Relaxed point defects in BaSm5Al3Si9ON20 (P1)

Each is one defect in a periodic cell, named by the atoms that it adds and removes. Nearby atoms may have rearranged, and its site needn't be the most stable one. Unless it was free, the lattice is the bulk crystal's, which may come from another functional.

One interstitial Cu atom (Al6Ba2CuN40O2Si18Sm10, atomic moments summing to 0.5 μB), relaxed in HSE06:
79
Lattice="0.0232 4.7631 -8.2443 6.0986 -9.5139 -0.0011 -6.1661 -4.7451 -8.2446" pbc="T T T"
N -1.332 -6.992 -15.225
N -4.633 -2.97 -14.767
Si -0.141 -6.429 -14.203
N -0.568 -4.76 -13.813
Sm -3.156 -4.711 -13.766
N -4.865 -0.12 -13.63
Al -4.586 -1.911 -13.295
Si -1.551 -1.838 -13.197
Si -0.023 -9.066 -12.677
N -0.11 -7.273 -12.612
N -2.994 -2.364 -12.471
N -3.025 -7.032 -12.364
Si -0.073 -4.287 -12.2
N -0.067 -2.494 -12.207
N 1.516 -4.826 -11.939
Al 1.574 -6.663 -11.722
N -4.627 -4.728 -11.729
Si -1.576 -6.741 -11.539
N -1.268 -5.058 -11.209
N 0.417 -9.565 -11.045
Sm -3.051 -0.005 -10.976
Si -0.068 -11.198 -10.616
Si 0.008 -1.67 -10.59
Sm -3.051 -3.592 -10.28
Sm 2.973 -3.648 -10.301
N -1.547 -7.77 -10.153
N -1.488 1.825 -10.061
N 1.313 -7.296 -9.985
Cu 0.497 -5.416 -9.973
N -1.548 -1.762 -9.964
Si 0.017 -8.383 -9.823
Si 0.077 1.194 -9.74
N 1.336 -2.015 -9.557
N -4.901 -2.13 -9.525
N 2.884 -9.588 -8.38
Al -1.657 -10.569 -8.336
N -0.044 -9.316 -8.296
Sm -3.118 -7.119 -8.269
Sm 2.938 -7.062 -8.278
Ba 6.043 -4.773 -8.277
Al -1.62 -0.992 -8.321
Si 1.451 -10.499 -8.23
O 3.342 -4.759 -8.21
O -3.021 -4.734 -8.231
Si 1.515 -0.973 -8.189
N 2.974 -0.092 -8.225
N 0.01 0.2 -8.248
Ba -0.231 -4.458 -7.569
N -1.443 -2.067 -6.852
Si -0.089 -8.336 -6.78
N 1.402 -1.762 -6.651
Si -0.026 1.182 -6.742
N 1.413 -11.178 -6.637
N -1.333 -7.167 -6.578
N 4.77 -7.226 -6.587
N 1.47 -7.749 -6.532
Sm 3.097 -3.58 -6.197
Sm -3.186 -3.544 -6.199
Si -0.129 -1.635 -5.883
Sm 3.037 -9.481 -5.577
N -0.444 0.02 -5.49
N 1.334 -4.877 -5.259
Al 1.537 -6.701 -5.047
Si 4.55 -6.638 -4.96
N -1.498 -4.887 -4.813
N 4.588 -4.927 -4.787
Si 0.039 -4.271 -4.355
N -0.06 -2.476 -4.288
N 3.114 -7.18 -4.234
N -2.927 -2.378 -4.108
N 6.041 -7.254 -3.975
Si -0.043 0.476 -3.856
Al 1.575 -1.801 -3.272
Si -1.531 -1.949 -3.234
N 4.806 -9.776 -2.934
Sm 3.021 -4.859 -2.762
N 0.4 -4.761 -2.734
N 4.528 -6.522 -1.765
N 1.309 -2.446 -1.571

One interstitial Cu atom (Al6Ba2CuN40O2Si18Sm10, charge -1), relaxed in HSE06:
79
Lattice="0.0232 4.7631 -8.2443 6.0986 -9.5139 -0.0011 -6.1661 -4.7451 -8.2446" pbc="T T T"
Ba -6.085 -0.038 -16.419
N -1.428 -6.885 -15.172
N -4.608 -2.995 -14.764
Si -0.15 -6.422 -14.195
Sm -3.092 -4.763 -13.754
N -0.501 -4.749 -13.803
N -4.827 -0.089 -13.619
Al -4.569 -1.895 -13.318
Si -1.541 -1.816 -13.198
Si -0.012 -9.031 -12.692
N -0.112 -7.233 -12.587
N -2.995 -2.324 -12.486
N -3.042 -7.154 -12.31
Si -0.11 -4.287 -12.171
N -0.094 -2.486 -12.171
N -4.622 -4.756 -11.822
N 1.45 -4.746 -11.721
Al 1.563 -6.567 -11.598
Si -1.596 -6.714 -11.541
N -1.439 -4.999 -11.343
N 0.369 -9.531 -11.055
Sm -3.097 0.098 -10.94
Si -0.066 -11.163 -10.636
Si -0.026 -1.609 -10.592
Sm -3.198 -3.503 -10.396
Sm 3.131 -3.62 -10.269
N -1.461 -7.626 -10.086
N -1.508 1.846 -10.105
N 1.467 -7.395 -9.989
N -1.587 -1.722 -9.978
Si 0.078 -8.327 -9.808
Si 0.05 1.237 -9.732
N -4.896 -2.059 -9.541
N 1.253 -2.095 -9.544
Ba -0.492 -4.344 -8.78
Al -1.66 -10.525 -8.357
O 3.665 -4.721 -8.351
N 2.951 -0.067 -8.381
N 2.905 -9.583 -8.283
N -0.019 -9.283 -8.283
Sm -3.116 -7.136 -8.27
O -3.13 -4.726 -8.301
Al -1.615 -0.99 -8.315
N 0.006 0.211 -8.264
Si 1.46 -10.482 -8.201
Sm 2.946 -6.989 -8.239
Si 1.515 -0.966 -8.23
N -1.325 -2.189 -6.961
Cu 1.015 -5.604 -6.855
Si -0.066 -8.32 -6.757
Si -0.005 1.163 -6.755
N 1.394 -11.237 -6.65
N 1.489 -1.669 -6.652
N -1.347 -7.192 -6.563
N 4.839 -7.204 -6.606
N 1.495 -7.79 -6.395
Sm 3.004 -3.644 -6.335
Sm -3.06 -3.574 -6.212
Si -0.076 -1.693 -5.947
Sm 3.034 -9.497 -5.521
N -0.474 -0.024 -5.549
Si 4.607 -6.634 -4.987
N 1.512 -4.974 -4.945
Al 1.597 -6.832 -4.837
N -1.458 -4.875 -4.802
N 4.617 -4.922 -4.846
Si 0.078 -4.285 -4.342
N -0.033 -2.495 -4.326
N 3.24 -7.279 -4.22
N -2.955 -2.264 -4.152
N -0.011 2.263 -3.989
Si -0.035 0.466 -3.926
Si -1.529 -1.933 -3.275
Al 1.566 -1.814 -3.278
N -1.262 -0.257 -2.989
Sm 3.038 -4.768 -2.849
N 0.39 -4.722 -2.685
N 4.544 -6.498 -1.777
N 1.267 -2.384 -1.552

One interstitial Cu atom (Al6Ba2CuN40O2Si18Sm10, charge -2, atomic moments summing to 0.5 μB), loosely relaxed in HSE06:
79
Lattice="0.0232 4.7631 -8.2443 6.0986 -9.5139 -0.0011 -6.1661 -4.7451 -8.2446" pbc="T T T"
N -1.403 -6.905 -15.208
N -4.639 -2.988 -14.697
Si -0.143 -6.414 -14.21
N -0.49 -4.75 -13.771
Sm -3.117 -4.654 -13.583
N -4.804 -0.059 -13.533
Al -4.601 -1.868 -13.265
Si -1.593 -1.782 -13.136
Si -0.021 -9.002 -12.661
N -0.141 -7.211 -12.577
N -3.035 -2.296 -12.406
N -3.084 -7.07 -12.34
N -0.094 -2.452 -12.191
Si -0.118 -4.257 -12.127
N -4.667 -4.7 -11.733
N 1.453 -4.735 -11.737
Si -1.62 -6.664 -11.562
Al 1.516 -6.558 -11.566
N -1.447 -4.974 -11.331
Sm -3.144 0.076 -11.099
N 0.322 -9.517 -11.008
Si -0.135 -11.152 -10.605
Si -0.032 -1.578 -10.634
Sm 3.003 -3.571 -10.289
N -1.549 -7.61 -10.148
Sm -3.031 -3.504 -10.116
N -1.601 -1.48 -10.067
N -1.492 1.81 -10.124
N 1.31 -7.289 -9.891
Si -0.032 -8.345 -9.759
Si 0.071 1.206 -9.764
N 1.082 -11.723 -9.583
N 1.136 -2.096 -9.457
Cu -0.545 -2.984 -8.517
N 2.871 -0.074 -8.442
Al -1.692 -10.466 -8.341
N -0.363 -9.112 -8.265
Sm 3.061 -7.25 -8.282
Ba -6.109 -4.789 -8.272
O 2.93 -4.784 -8.277
Al -1.71 -0.932 -8.324
Si 1.977 -11.114 -8.222
N 2.808 -9.548 -8.245
Sm -3.139 -7.192 -8.236
O -3.495 -4.953 -8.24
Si 1.45 -0.923 -8.182
N -0.024 0.258 -8.244
Ba 0.24 -5.491 -8.113
N -1.292 -2.046 -6.885
Si -0.156 -8.348 -6.762
Si -0.036 1.201 -6.714
N 1.404 -11.305 -6.583
N 4.809 -7.147 -6.599
N 1.486 -1.576 -6.58
N 1.398 -7.684 -6.546
N -1.404 -7.162 -6.481
Sm -3.044 -3.572 -6.413
Sm 3.023 -3.52 -6.254
Si -0.064 -1.581 -5.856
Sm 2.905 -9.516 -5.54
N -0.533 0.055 -5.469
N 1.283 -4.849 -5.352
Al 1.502 -6.66 -5.054
Si 4.536 -6.581 -4.973
N 4.594 -4.866 -4.84
N -1.516 -4.838 -4.756
Si 0.033 -4.228 -4.408
N 3.089 -7.136 -4.265
N -0.069 -2.434 -4.284
N 3.105 -11.756 -4.105
N 5.991 -7.203 -3.975
Si -0.076 0.527 -3.841
Si -1.567 -1.904 -3.252
Al 1.543 -1.757 -3.239
N 4.792 -9.734 -2.887
N 0.505 -4.722 -2.772
Sm 3.055 -4.698 -2.785
N 4.457 -6.475 -1.771
N 1.261 -2.404 -1.554

One interstitial Cu atom (Al6Ba2CuN40O2Si18Sm10, charge -3), relaxed in HSE06:
79
Lattice="0.0232 4.7631 -8.2443 6.0986 -9.5139 -0.0011 -6.1661 -4.7451 -8.2446" pbc="T T T"
N -1.38 -6.917 -15.216
N -4.61 -2.96 -14.707
Si -0.125 -6.407 -14.223
N -0.489 -4.746 -13.797
Sm -3.111 -4.639 -13.616
N -4.798 -0.065 -13.497
Al -4.587 -1.866 -13.258
Si -1.575 -1.785 -13.136
Si -0.02 -9.001 -12.649
N -0.133 -7.209 -12.588
N -3.075 -7.062 -12.38
N -3.019 -2.315 -12.415
N -0.081 -2.466 -12.193
Si -0.113 -4.265 -12.15
N -4.644 -4.714 -11.733
N 1.449 -4.746 -11.734
Si -1.619 -6.662 -11.586
Al 1.52 -6.562 -11.565
N -1.463 -4.973 -11.385
Sm -3.136 0.062 -11.07
N 0.32 -9.502 -10.998
Si -0.132 -11.132 -10.599
Si -0.011 -1.614 -10.615
N -1.559 -7.605 -10.171
Sm -3.058 -3.562 -10.123
N -1.577 -1.514 -10.055
N -1.46 1.827 -10.099
N 1.311 -7.288 -9.9
Si -0.04 -8.324 -9.759
Si 0.097 1.188 -9.781
N -5.019 -2.211 -9.592
N 1.233 -2.066 -9.519
Al -1.683 -10.455 -8.328
N 2.796 -9.561 -8.341
N -0.363 -9.099 -8.273
Sm 3.035 -7.274 -8.268
Ba 6.059 -4.761 -8.281
O 3.06 -4.735 -8.296
Al -1.679 -0.884 -8.345
N 2.884 -0.069 -8.349
Sm -3.117 -7.116 -8.245
O -3.749 -4.975 -8.236
Cu -1.089 -3.183 -8.242
Si -4.102 -1.626 -8.241
Si 1.462 -0.955 -8.193
N -0.003 0.257 -8.249
Ba 0.458 -5.378 -8.123
Si -0.142 -8.33 -6.776
N -1.5 -1.81 -6.742
Si -0.002 1.224 -6.721
N 1.42 -11.291 -6.597
N 4.832 -7.133 -6.611
N 1.406 -1.658 -6.619
N 1.425 -7.713 -6.541
N -1.378 -7.141 -6.486
Sm -3.078 -3.622 -6.411
Sm 3.038 -3.507 -6.231
Si -0.116 -1.55 -5.851
Sm 2.977 -9.599 -5.568
N -0.457 0.11 -5.45
N 1.299 -4.867 -5.343
Al 1.52 -6.686 -5.051
Si 4.553 -6.581 -4.977
N 4.598 -4.865 -4.835
N -1.523 -4.846 -4.738
Si 0.032 -4.242 -4.417
N 3.115 -7.146 -4.276
N -0.074 -2.439 -4.295
N -2.989 -2.261 -4.069
N 6.006 -7.191 -3.961
Si -0.042 0.54 -3.829
Al 1.553 -1.771 -3.274
Si -1.553 -1.91 -3.24
N 4.816 -9.737 -2.899
N 0.486 -4.742 -2.787
Sm 3.022 -4.696 -2.745
Sm 2.995 -8.296 -2.089
N 4.461 -6.45 -1.764
N 1.338 -2.488 -1.616
